Relaxed structures: Pnma SrGd2O4(100) on P63/mmc MoSe2(0001)

1 cell of SrGd2O4(100) on 4 of MoSe2(0001), with [010] along [11-20]; the film is strained by −4.1% and −4.3% in the plane and +3.7% along its normal. The learned potential PET-MAD placed the film on the substrate, for up to three pairs of terminations. DFT then relaxed up to 6 Å on each side of the interface, with the rest of the substrate held and the rest of the film rigid, and the same atoms of each slab alone.

The interface (16 Gd, 16 Mo, 32 O, 32 Se and 8 Sr atoms), relaxed in r2SCAN+rVV10:
104
Lattice="3.31 0 0 0 11.466 0 0 0 60.48" pbc="T T F"
Se 1.66 0.955 7.307
Se 0.005 3.822 7.307
Se 1.66 6.688 7.307
Se 0.005 9.555 7.307
Mo 0.003 1.91 8.962
Mo 1.658 4.777 8.962
Mo 0.003 7.643 8.962
Mo 1.658 10.51 8.962
Se 1.657 0.954 10.611
Se 0.002 3.82 10.611
Se 1.657 6.687 10.611
Se 0.002 9.553 10.611
Se 0 1.911 13.895
Se 1.655 4.777 13.895
Se 0 7.644 13.895
Se 1.655 10.51 13.895
Mo 1.655 0.956 15.555
Mo 0 3.822 15.555
Mo 1.655 6.688 15.555
Mo 0 9.555 15.555
Se 0 1.911 17.214
Se 1.655 4.777 17.214
Se 0 7.644 17.214
Se 1.655 10.51 17.214
Se 1.655 0.956 20.458
Se 0 3.822 20.458
Se 1.655 6.688 20.458
Se 0 9.555 20.458
Mo 0 1.911 22.118
Mo 1.655 4.777 22.118
Mo 0 7.644 22.118
Mo 1.655 10.51 22.118
Se 1.655 0.956 23.777
Se 0 3.822 23.777
Se 1.655 6.688 23.777
Se 0 9.555 23.777
Se 0.008 0.015 27.011
Se 1.662 2.899 27.03
Se 0.007 5.74 27.045
Se 1.663 8.593 27.004
Mo 0.008 1.942 28.674
Mo 1.663 4.796 28.704
Mo 0.008 7.662 28.675
Mo 1.663 10.494 28.651
Se 0.008 0.01 30.271
Se 1.663 8.595 30.344
Se 1.663 2.88 30.353
Se 0.007 5.766 30.363
Sr 1.665 10.8 32.958
O 0.011 8.945 33.077
O 0.011 0.941 33.886
Gd 1.666 8.032 34.401
Gd 1.666 2.474 34.589
O 1.666 5.864 34.652
O 1.666 10.147 35.289
O 0.011 3.462 35.462
Gd 0.011 5.568 36.114
O 0.011 7.848 36.09
Gd 0.011 11.275 36.134
O 1.666 1.378 36.543
O 1.666 4.785 37.608
Sr 0.011 2.836 37.927
Sr 1.666 8.491 37.911
O 0.01 10.554 38.259
O 0.012 7.077 39.197
O 1.667 2.023 39.723
Gd 1.666 5.565 39.722
Gd 1.665 11.283 39.693
O 0.012 4.39 40.463
O 1.666 9.302 40.606
O 0.01 0.198 41.335
Gd 0.011 8.119 41.336
Gd 0.012 2.402 41.366
O 1.666 6.609 41.864
O 1.666 3.061 42.769
Sr 0.01 5.179 43.125
Sr 1.665 10.911 43.145
O 0.013 8.794 43.504
O 0.011 0.872 44.41
Gd 1.666 2.383 44.936
O 1.666 5.927 44.937
Gd 1.668 8.133 44.904
O 0.011 3.563 45.672
O 1.667 10.115 45.816
O 0.012 7.753 46.547
Gd 0.011 11.294 46.55
Gd 0.012 5.548 46.58
O 1.667 1.342 47.073
O 1.667 4.867 47.967
Sr 0.012 2.751 48.334
Sr 1.666 8.578 48.317
O 0.011 10.539 48.641
O 0.011 7.078 49.661
O 1.668 2.09 50.114
Gd 1.667 5.53 50.085
Gd 1.667 11.294 50.147
O 1.666 9.193 50.812
O 0.012 4.417 50.86
O 0.012 0.186 51.521
Gd 0.012 8.144 51.577
Gd 0.012 2.318 51.761
O 1.665 6.673 52.34
O 1.667 3.271 53.024
Sr 0.015 5.018 53.266

The strained slab of Pnma SrGd2O4(100) alone (16 Gd, 32 O and 8 Sr atoms), relaxed in r2SCAN+rVV10:
56
Lattice="3.31 0 0 0 11.466 0 0 0 33.6" pbc="T T F"
Sr 1.673 10.811 6.574
O 0.018 9.021 6.753
O 0.018 0.989 7.469
Gd 1.673 8.081 8.05
Gd 1.673 2.481 8.275
O 1.673 5.916 8.338
O 1.673 10.213 8.902
O 0.018 3.496 9.127
Gd 0.018 5.611 9.78
O 0.018 7.909 9.764
Gd 0.018 11.276 9.798
O 1.673 1.388 10.211
O 1.673 4.805 11.277
Sr 0.018 2.863 11.592
Sr 1.673 8.507 11.585
O 0.017 10.571 11.923
O 0.018 7.097 12.863
O 1.673 2.044 13.39
Gd 1.673 5.585 13.389
Gd 1.671 11.303 13.36
O 0.018 4.41 14.13
O 1.672 9.322 14.273
O 0.017 0.218 15.001
Gd 0.018 2.422 15.033
Gd 0.018 8.139 15.003
O 1.673 6.629 15.531
O 1.672 3.081 16.435
Sr 0.017 5.2 16.791
Sr 1.671 10.931 16.811
O 0.019 8.814 17.171
O 0.018 0.892 18.076
Gd 1.672 2.403 18.603
O 1.673 5.947 18.604
Gd 1.675 8.153 18.571
O 0.017 3.583 19.339
O 1.673 10.135 19.483
Gd 0.018 5.568 20.247
O 0.019 7.773 20.214
Gd 0.017 11.315 20.216
O 1.673 1.362 20.74
O 1.673 4.887 21.634
Sr 0.019 2.771 22.001
Sr 1.672 8.598 21.983
O 0.018 10.559 22.307
O 0.018 7.098 23.328
O 1.674 2.11 23.78
Gd 1.673 5.551 23.752
Gd 1.673 11.315 23.814
O 0.018 4.437 24.527
O 1.672 9.213 24.479
O 0.018 0.206 25.188
Gd 0.018 8.164 25.244
Gd 0.018 2.338 25.428
O 1.671 6.694 26.007
O 1.673 3.291 26.691
Sr 0.021 5.038 26.933
